Relaxed point defects in La3Sb5O12 (I-43m)

Each is one defect in a periodic cell, named by the atoms that it adds and removes. Nearby atoms may have rearranged, and its site needn't be the most stable one. Unless it was free, the lattice is the bulk crystal's, which may come from another functional.

Pb in place of one Sb atom (La12O48PbSb19, charge -1), loosely relaxed in r2SCAN:
80
Lattice="0 0 -11.1922 0 11.1922 0 11.1922 0 0" pbc="T T T"
La 5.538 2.753 -11.184
La 8.367 5.598 -11.191
Sb -0.001 8.052 -11.175
O 1.07 4.373 -10.133
O 10.104 6.82 -10.104
O 6.831 10.117 -10.119
O 4.292 1.236 -9.955
O 6.66 4.498 -9.964
O 4.517 6.673 -9.957
O 7.504 1.521 -9.675
O 9.658 3.688 -9.672
O 1.544 7.486 -9.649
O 3.783 9.57 -9.567
O 4.035 4.099 -9.284
O 7.14 7.096 -9.27
Sb 5.588 5.584 -8.729
La 5.539 0.007 -8.44
Sb 2.807 2.769 -8.426
Sb 8.385 2.788 -8.405
La 0.004 5.581 -8.393
Sb 8.386 8.381 -8.384
Sb 2.828 8.342 -8.344
Sb 0 11.169 -8.052
O 9.657 1.519 -7.509
O 1.539 9.642 -7.486
O 4.034 1.914 -7.093
O 1.879 4.066 -7.131
O 9.301 7.12 -7.118
O 7.135 9.273 -7.101
O 1.069 1.06 -6.822
O 10.104 10.104 -6.817
O 6.658 1.229 -6.695
O 9.936 4.507 -6.684
O 1.201 6.672 -6.673
O 4.519 9.96 -6.671
La 2.803 0 -5.595
La 8.367 0.003 -5.596
Sb 5.587 2.465 -5.608
La 0.005 2.799 -5.613
Sb 2.445 5.591 -5.603
Sb 8.714 5.596 -5.596
La 0.001 8.391 -5.583
Sb 5.593 8.727 -5.588
O 4.516 1.236 -4.519
O 1.2 4.522 -4.524
O 9.936 6.683 -4.508
O 6.663 9.965 -4.502
O 10.104 1.089 -4.373
O 1.07 10.126 -4.37
O 7.138 1.92 -4.095
O 9.299 4.073 -4.072
O 1.883 7.128 -4.067
O 4.037 9.287 -4.095
O 1.543 1.544 -3.705
O 9.659 9.674 -3.685
Sb 11.191 0.018 -3.141
Sb 2.828 2.847 -2.849
Sb 8.385 2.807 -2.81
La 0 5.607 -2.802
Sb 2.802 8.418 -2.777
Sb 8.386 8.405 -2.788
La 5.539 11.182 -2.755
Sb 5.593 5.603 -2.466
O 7.134 4.091 -1.917
O 4.037 7.097 -1.91
O 3.783 1.624 -1.621
O 1.539 3.705 -1.55
O 9.659 7.512 -1.518
O 7.501 9.672 -1.524
O 4.518 4.522 -1.232
O 6.661 6.691 -1.228
O 4.309 9.975 -1.216
O 6.83 1.076 -1.078
O 10.104 4.376 -1.088
O 1.07 6.824 -1.069
Pb 2.859 0 0
Sb 8.067 -0.001 -0.003
Sb 0.001 3.14 -0.023
La 2.804 5.6 -0.001
La 5.539 8.438 -0.011

Pb in place of one Sb atom (La12O48PbSb19, charge +1), loosely relaxed in r2SCAN:
80
Lattice="0 0 -11.1922 0 11.1922 0 11.1922 0 0" pbc="T T T"
Sb 7.984 0.031 -11.164
La 8.382 5.553 -11.182
Sb 0.001 7.994 -11.163
La 5.448 2.77 -11.125
La 2.802 5.535 -11.135
O 10.149 6.734 -10.084
O 6.702 10.183 -10.107
O 6.632 4.489 -9.957
O 1.344 3.766 -9.868
O 4.508 6.668 -9.946
O 3.6 1.473 -9.717
O 9.73 3.639 -9.677
O 7.411 1.564 -9.631
O 1.573 7.419 -9.622
O 3.735 9.641 -9.624
O 4.007 4.091 -9.259
O 7.14 7.097 -9.266
Sb 5.634 5.637 -8.71
La 5.449 0.067 -8.423
Sb 2.811 2.788 -8.404
Sb 8.422 2.79 -8.404
La 0.071 5.512 -8.387
Sb 2.829 8.387 -8.371
Sb 8.391 8.393 -8.385
Sb 0.014 11.175 -8.228
O 9.728 1.516 -7.554
O 1.533 9.718 -7.554
O 1.343 1.327 -7.422
O 1.847 3.983 -7.212
O 4.005 1.936 -7.098
O 9.319 7.153 -7.111
O 7.14 9.319 -7.127
O 10.189 10.19 -6.859
O 6.631 1.238 -6.704
O 10.003 4.529 -6.661
O 1.231 6.652 -6.673
O 4.534 10.02 -6.674
La 2.802 0.058 -5.657
La 0.073 2.806 -5.678
La 8.381 0.012 -5.639
Sb 5.633 2.482 -5.553
Sb 8.755 5.61 -5.582
La 11.19 8.41 -5.62
Sb 5.603 8.763 -5.594
Sb 2.477 5.728 -5.466
O 10.149 1.111 -4.457
O 4.508 1.244 -4.523
O 1.232 4.522 -4.543
O 9.974 6.696 -4.495
O 6.681 9.984 -4.505
O 1.073 10.186 -4.467
O 7.139 1.924 -4.092
O 1.9 7.139 -4.058
O 4.037 9.309 -4.108
O 9.318 4.08 -4.038
O 1.574 1.57 -3.773
O 9.678 9.697 -3.695
Sb 0.001 0.031 -3.2
Sb 2.831 2.821 -2.807
Sb 8.391 2.807 -2.798
La 0.003 5.572 -2.785
Sb 8.412 8.427 -2.767
La 5.529 11.173 -2.761
Sb 2.853 8.457 -2.738
Sb 5.603 5.598 -2.43
O 7.141 4.065 -1.87
O 4.036 7.085 -1.888
O 3.734 1.567 -1.551
O 1.535 3.638 -1.475
O 9.679 7.501 -1.497
O 7.507 9.696 -1.501
O 4.228 9.911 -1.28
O 4.533 4.52 -1.173
O 6.68 6.688 -1.208
O 6.702 1.088 -1.011
O 10.19 4.333 -1.005
O 1.073 6.727 -1.009
Pb 2.663 11.098 -0.094
Sb 0.015 2.963 -0.021
La 5.529 8.431 -0.018

Pb in place of one Sb atom (La12O48PbSb19, atomic moments summing to 0.8 μB), loosely relaxed in r2SCAN:
80
Lattice="0 0 -11.1922 0 11.1922 0 11.1922 0 0" pbc="T T T"
Sb 8.02 0.018 -11.175
La 5.508 2.78 -11.171
La 2.802 5.596 -11.189
Sb 0.001 8.038 -11.18
O 1.15 4.22 -10.078
O 10.123 6.795 -10.105
O 6.759 10.151 -10.112
O 6.653 4.512 -9.973
O 4.521 6.684 -9.959
O 4.008 1.386 -9.804
O 7.434 1.542 -9.653
O 9.667 3.665 -9.686
O 1.556 7.465 -9.654
O 3.759 9.615 -9.578
O 4.045 4.116 -9.292
O 7.145 7.113 -9.281
Sb 5.643 5.648 -8.73
La 5.509 0.021 -8.412
Sb 2.917 2.792 -8.402
Sb 8.389 2.789 -8.405
La 0.02 5.551 -8.407
Sb 2.827 8.354 -8.358
Sb 8.399 8.397 -8.381
Sb 0.001 11.159 -8.093
O 9.665 1.506 -7.53
O 1.529 9.641 -7.499
O 1.89 4.008 -7.188
O 4.045 1.907 -7.075
O 9.304 7.127 -7.124
O 7.136 9.286 -7.11
O 1.148 1.116 -6.972
O 10.119 10.112 -6.828
O 6.652 1.221 -6.681
O 9.96 4.506 -6.686
O 1.213 6.641 -6.682
O 4.527 9.976 -6.667
La 2.804 0.007 -5.598
La 0.02 2.787 -5.642
Sb 8.731 5.59 -5.6
La 0.002 8.385 -5.602
Sb 5.598 8.732 -5.587
La 8.377 11.184 -5.602
Sb 5.644 2.464 -5.543
Sb 2.462 5.644 -5.549
O 1.211 4.512 -4.553
O 4.522 1.235 -4.509
O 9.948 6.68 -4.511
O 6.669 9.962 -4.496
O 10.124 1.088 -4.4
O 1.07 10.131 -4.399
O 7.145 1.908 -4.078
O 9.303 4.067 -4.063
O 1.907 7.115 -4.08
O 4.041 9.287 -4.095
O 1.557 1.539 -3.728
O 9.663 9.677 -3.69
Sb 0.002 0.014 -3.158
Sb 2.828 2.834 -2.838
Sb 8.399 2.809 -2.794
La 0.002 5.59 -2.807
Sb 2.817 8.423 -2.77
Sb 8.389 8.411 -2.783
La 5.531 11.17 -2.751
Sb 5.6 5.605 -2.462
O 7.137 4.081 -1.903
O 4.041 7.096 -1.91
O 3.759 1.613 -1.578
O 1.529 3.692 -1.552
O 9.663 7.507 -1.516
O 7.5 9.683 -1.513
O 4.527 4.526 -1.218
O 6.668 6.697 -1.231
O 4.263 9.965 -1.226
O 10.12 4.364 -1.08
O 1.067 6.795 -1.063
O 6.76 1.082 -1.043
Sb 0.003 3.099 -0.034
La 8.377 5.592 -0.009
La 5.532 8.441 -0.023
Pb 2.771 11.164 -0.028
